Relaxed structures from a DFT study of the reaction GaH(g) → GaH* (adsorption of a growth species) on H-covered GaN(0001)-2×2 with N adatoms

They can include metastable forms and reference structures, such as a clean host or a free molecule. Learned potentials proposed many of the starting structures, and made any amorphous part.

A slab (B3F9Ga49H16N51), relaxed in r2SCAN+rVV10 with the first 45 atoms held:
128
Lattice="11.0051 0 0 -5.5026 9.5307 0 0 0 27.5" pbc="T T F"
F 3.091 1.156 6
F 8.459 2.099 6
F -0.544 3.099 6
F -2.412 4.332 6
F 2.956 5.276 6
F 4.958 6.276 6
F 3.091 7.509 6
F -2.546 8.453 6
F -0.544 9.453 6
B 3.668 0 6.457
B -1.834 3.177 6.457
B 3.668 6.354 6.457
H 9.171 0 6.987
H 0.917 1.588 6.987
H 6.42 1.588 6.987
H 3.668 3.177 6.987
H 0.917 4.765 6.987
H 6.42 4.765 6.987
H -1.834 6.354 6.987
H -4.585 7.942 6.987
H 0.917 7.942 6.987
N 3.668 0 7.997
N 9.171 0 7.997
N 0.917 1.588 7.997
N 6.42 1.588 7.997
N -1.834 3.177 7.997
N 3.668 3.177 7.997
N 0.917 4.765 7.997
N 6.42 4.765 7.997
N -1.834 6.354 7.997
N 3.668 6.354 7.997
N -4.585 7.942 7.997
N 0.917 7.942 7.997
Ga 1.834 0 8.635
Ga 7.337 0 8.635
Ga -0.917 1.588 8.635
Ga 4.586 1.588 8.635
Ga 1.834 3.177 8.635
Ga 7.337 3.177 8.635
Ga -0.917 4.765 8.635
Ga 4.585 4.765 8.635
Ga -3.668 6.354 8.635
Ga 1.834 6.354 8.635
Ga -0.917 7.942 8.635
Ga 4.585 7.942 8.635
N 7.342 0 10.575
N 4.585 1.595 10.572
N 10.09 1.579 10.581
N 1.836 3.189 10.573
N 7.333 3.162 10.573
N -0.912 4.771 10.574
N 4.574 4.759 10.583
N 1.83 6.34 10.581
N -3.665 6.368 10.565
N -0.915 7.94 10.581
N 4.585 7.947 10.572
N -3.67 9.529 10.584
Ga 3.676 0.009 11.225
Ga 0.923 1.598 11.214
Ga 6.404 1.582 11.234
Ga -1.828 3.182 11.211
Ga 3.668 3.163 11.244
Ga 6.422 4.764 11.176
Ga -1.826 6.349 11.228
Ga 3.666 6.367 11.228
Ga 0.923 7.93 11.214
Ga 6.403 7.95 11.234
Ga 3.678 9.521 11.242
Ga 0.905 4.766 11.259
N 0.933 1.615 13.134
N 6.433 4.767 13.081
N 0.933 7.92 13.135
N 3.686 0.018 13.186
N 6.391 1.572 13.182
N -1.829 3.184 13.159
N 3.671 3.153 13.199
N 0.884 4.765 13.217
N -1.83 6.348 13.169
N 3.673 6.379 13.19
N 6.391 7.957 13.183
N 3.684 9.514 13.196
Ga 7.324 3.184 13.745
Ga 4.617 4.768 13.732
Ga 1.83 0.026 13.778
Ga -0.891 1.595 13.777
Ga 1.832 6.346 13.846
Ga 7.322 6.348 13.751
Ga -0.891 7.94 13.778
Ga 1.828 9.506 13.784
Ga 4.586 1.585 13.926
Ga 1.83 3.186 13.851
Ga -0.958 4.764 13.901
Ga 4.586 7.944 13.927
N 7.292 3.189 15.641
N 4.667 4.767 15.612
N 7.291 6.343 15.646
N 1.825 0.059 15.682
N -0.851 1.598 15.685
N -0.851 7.936 15.685
N 1.824 9.474 15.686
N 1.834 3.213 15.785
N 1.834 6.319 15.782
N -1.052 4.766 15.958
N 4.591 1.585 16.111
N 4.592 7.947 16.111
Ga 9.1 0.149 16.447
Ga 0.942 1.61 16.441
Ga 6.581 1.573 16.436
Ga 9.056 3.027 16.404
Ga 3.658 3.348 16.444
Ga 6.444 4.765 16.366
Ga 3.658 6.185 16.445
Ga -1.949 6.506 16.403
Ga 0.942 7.92 16.441
Ga -4.425 7.961 16.436
Ga -1.906 9.384 16.448
Ga 0.824 4.767 16.523
N 8.247 1.6 17.647
N -2.758 7.935 17.647
H 6.476 4.762 17.945
H 0.941 1.581 18.022
N 3.438 4.768 17.972
H 0.94 7.945 18.023
H 4.235 4.768 18.607
H 8.253 1.619 18.663
H -2.752 7.917 18.663
Ga 1.682 4.764 18.767
H 1.705 4.756 20.321

A slab (B3F9Ga49H16N51), relaxed in r2SCAN+rVV10 with the first 45 atoms held:
128
Lattice="11.0051 0 0 -5.5026 9.5307 0 0 0 27.5" pbc="T T F"
F 3.091 1.156 6
F 8.459 2.099 6
F -0.544 3.099 6
F -2.412 4.332 6
F 2.956 5.276 6
F 4.958 6.276 6
F 3.091 7.509 6
F -2.546 8.453 6
F -0.544 9.453 6
B 3.668 0 6.457
B -1.834 3.177 6.457
B 3.668 6.354 6.457
H 9.171 0 6.987
H 0.917 1.588 6.987
H 6.42 1.588 6.987
H 3.668 3.177 6.987
H 0.917 4.765 6.987
H 6.42 4.765 6.987
H -1.834 6.354 6.987
H -4.585 7.942 6.987
H 0.917 7.942 6.987
N 3.668 0 7.997
N 9.171 0 7.997
N 0.917 1.588 7.997
N 6.42 1.588 7.997
N -1.834 3.177 7.997
N 3.668 3.177 7.997
N 0.917 4.765 7.997
N 6.42 4.765 7.997
N -1.834 6.354 7.997
N 3.668 6.354 7.997
N -4.585 7.942 7.997
N 0.917 7.942 7.997
Ga 1.834 0 8.635
Ga 7.337 0 8.635
Ga -0.917 1.588 8.635
Ga 4.586 1.588 8.635
Ga 1.834 3.177 8.635
Ga 7.337 3.177 8.635
Ga -0.917 4.765 8.635
Ga 4.585 4.765 8.635
Ga -3.668 6.354 8.635
Ga 1.834 6.354 8.635
Ga -0.917 7.942 8.635
Ga 4.585 7.942 8.635
N 7.347 0.01 10.565
N -0.917 1.587 10.584
N 4.587 1.596 10.574
N 1.844 3.185 10.573
N 7.334 3.177 10.581
N -0.912 4.768 10.572
N 4.577 4.755 10.581
N 1.835 6.341 10.583
N -3.67 6.358 10.575
N -0.928 7.932 10.573
N 4.59 7.945 10.572
N -3.677 9.527 10.581
Ga 3.669 0.008 11.211
Ga 0.923 1.598 11.214
Ga 6.411 1.593 11.228
Ga -1.83 3.188 11.226
Ga 0.905 4.758 11.244
Ga 6.407 4.764 11.214
Ga -1.832 6.337 11.234
Ga 3.681 6.359 11.227
Ga 0.915 7.943 11.176
Ga 6.407 7.945 11.242
Ga 3.684 9.521 11.234
Ga 3.675 3.167 11.259
N 0.932 1.616 13.134
N 6.392 4.768 13.135
N 0.912 7.955 13.081
N 3.672 0.009 13.159
N 6.412 1.589 13.169
N 3.684 3.148 13.217
N -1.827 3.201 13.186
N 0.895 4.756 13.199
N -1.834 6.321 13.183
N 3.688 6.37 13.19
N 6.397 7.948 13.195
N 3.696 9.513 13.183
Ga 1.821 6.382 13.731
Ga -0.905 7.934 13.745
Ga 1.827 0.026 13.777
Ga -0.892 1.598 13.778
Ga 7.322 3.199 13.778
Ga 4.579 4.76 13.845
Ga 7.318 6.336 13.783
Ga 1.837 9.515 13.75
Ga 4.605 1.553 13.901
Ga 1.844 3.178 13.851
Ga -0.92 4.764 13.927
Ga 4.587 7.943 13.927
N 1.795 6.425 15.612
N -0.885 7.91 15.641
N 1.848 9.486 15.646
N 1.81 0.062 15.685
N -0.862 1.609 15.682
N 7.298 3.231 15.686
N 7.293 6.316 15.686
N 1.866 3.195 15.786
N 4.555 4.748 15.781
N 4.653 1.472 15.958
N -0.923 4.769 16.111
N 4.587 7.95 16.11
Ga 9.107 0.149 16.436
Ga 0.924 1.621 16.441
Ga 6.609 1.565 16.404
Ga 9.08 3.042 16.448
Ga 1.07 4.842 16.443
Ga 6.388 4.776 16.441
Ga 3.528 6.26 16.444
Ga -1.928 6.485 16.436
Ga -4.421 7.955 16.447
Ga 0.904 7.963 16.366
Ga -1.906 9.356 16.404
Ga 3.716 3.098 16.523
N 8.251 1.579 17.648
N -2.738 7.942 17.647
H 0.886 7.99 17.945
H 0.899 1.604 18.022
H 6.408 4.787 18.023
N 2.411 5.363 17.972
H 2.014 6.053 18.607
H 8.233 1.575 18.664
H -2.724 7.957 18.663
Ga 3.291 3.842 18.767
H 3.282 3.862 20.322

A slab (B3F9Ga49H16N51), relaxed in r2SCAN+rVV10 with the first 45 atoms held:
128
Lattice="11.0051 0 0 -5.5026 9.5307 0 0 0 27.5" pbc="T T F"
F 3.091 1.156 6
F 8.459 2.099 6
F -0.544 3.099 6
F -2.412 4.332 6
F 2.956 5.276 6
F 4.958 6.276 6
F 3.091 7.509 6
F -2.546 8.453 6
F -0.544 9.453 6
B 3.668 0 6.457
B -1.834 3.177 6.457
B 3.668 6.354 6.457
H 9.171 0 6.987
H 0.917 1.588 6.987
H 6.42 1.588 6.987
H 3.668 3.177 6.987
H 0.917 4.765 6.987
H 6.42 4.765 6.987
H -1.834 6.354 6.987
H -4.585 7.942 6.987
H 0.917 7.942 6.987
N 3.668 0 7.997
N 9.171 0 7.997
N 0.917 1.588 7.997
N 6.42 1.588 7.997
N -1.834 3.177 7.997
N 3.668 3.177 7.997
N 0.917 4.765 7.997
N 6.42 4.765 7.997
N -1.834 6.354 7.997
N 3.668 6.354 7.997
N -4.585 7.942 7.997
N 0.917 7.942 7.997
Ga 1.834 0 8.635
Ga 7.337 0 8.635
Ga -0.917 1.588 8.635
Ga 4.586 1.588 8.635
Ga 1.834 3.177 8.635
Ga 7.337 3.177 8.635
Ga -0.917 4.765 8.635
Ga 4.585 4.765 8.635
Ga -3.668 6.354 8.635
Ga 1.834 6.354 8.635
Ga -0.917 7.942 8.635
Ga 4.585 7.942 8.635
N 7.341 0.003 10.575
N 4.589 1.592 10.567
N 10.082 1.572 10.583
N 1.832 3.194 10.573
N 7.333 3.159 10.571
N -0.908 4.769 10.579
N 4.58 4.763 10.582
N 1.829 6.347 10.591
N -3.665 6.367 10.565
N -0.905 7.938 10.58
N 4.579 7.953 10.572
N -3.672 9.526 10.575
Ga 3.675 0.005 11.215
Ga 0.918 1.592 11.196
Ga 6.406 1.579 11.247
Ga -1.833 3.177 11.208
Ga 3.673 3.161 11.23
Ga 6.428 4.758 11.182
Ga -1.824 6.353 11.217
Ga 3.671 6.371 11.225
Ga 0.93 7.946 11.234
Ga 6.396 7.95 11.229
Ga 0.909 4.774 11.261
Ga 3.663 9.517 11.266
N 0.93 1.604 13.112
N 6.446 4.757 13.089
N 3.679 0 13.156
N 6.387 1.575 13.186
N 3.674 3.15 13.17
N -1.83 3.178 13.157
N -1.826 6.351 13.16
N 3.682 6.386 13.186
N 0.949 7.95 13.166
N 6.377 7.953 13.173
N 3.661 9.51 13.225
N 0.894 4.781 13.251
Ga 4.614 4.763 13.707
Ga 7.323 6.358 13.73
Ga 1.83 0.014 13.757
Ga -0.89 1.584 13.772
Ga 1.848 3.154 13.796
Ga 7.324 3.159 13.781
Ga 1.865 6.391 13.84
Ga -0.886 7.946 13.776
Ga 7.314 0.021 13.897
Ga 4.577 1.565 13.935
Ga -0.981 4.762 13.855
Ga 4.582 7.948 13.96
N 4.678 4.75 15.577
N 7.324 6.367 15.628
N 1.802 0.042 15.653
N -0.839 1.589 15.659
N 7.351 3.194 15.679
N -0.839 7.93 15.678
N 7.281 0.039 15.817
N 1.831 3.191 15.758
N 1.882 6.357 15.832
N 4.52 1.553 15.947
N -1.009 4.778 16.021
Ga 0.886 4.78 16.107
N 4.588 7.932 16.133
Ga 6.473 4.777 16.238
Ga 0.929 1.578 16.432
Ga 9.106 3.003 16.444
Ga 3.681 3.282 16.407
Ga -1.933 6.535 16.422
Ga -4.433 7.966 16.441
Ga -1.915 9.398 16.391
Ga 9.089 0.178 16.503
Ga 3.717 6.13 16.53
Ga 0.93 7.983 16.499
Ga 6.489 1.761 16.77
N -2.762 7.953 17.635
N 8.433 1.637 17.731
N 3.707 4.597 17.922
H 6.525 4.911 17.898
H 0.955 1.558 18.003
H 0.85 7.903 18.067
Ga 5.449 3.589 18.582
H 8.515 1.67 18.743
H 3.053 4.574 18.704
H -2.747 7.962 18.65
H 5.642 3.97 20.09
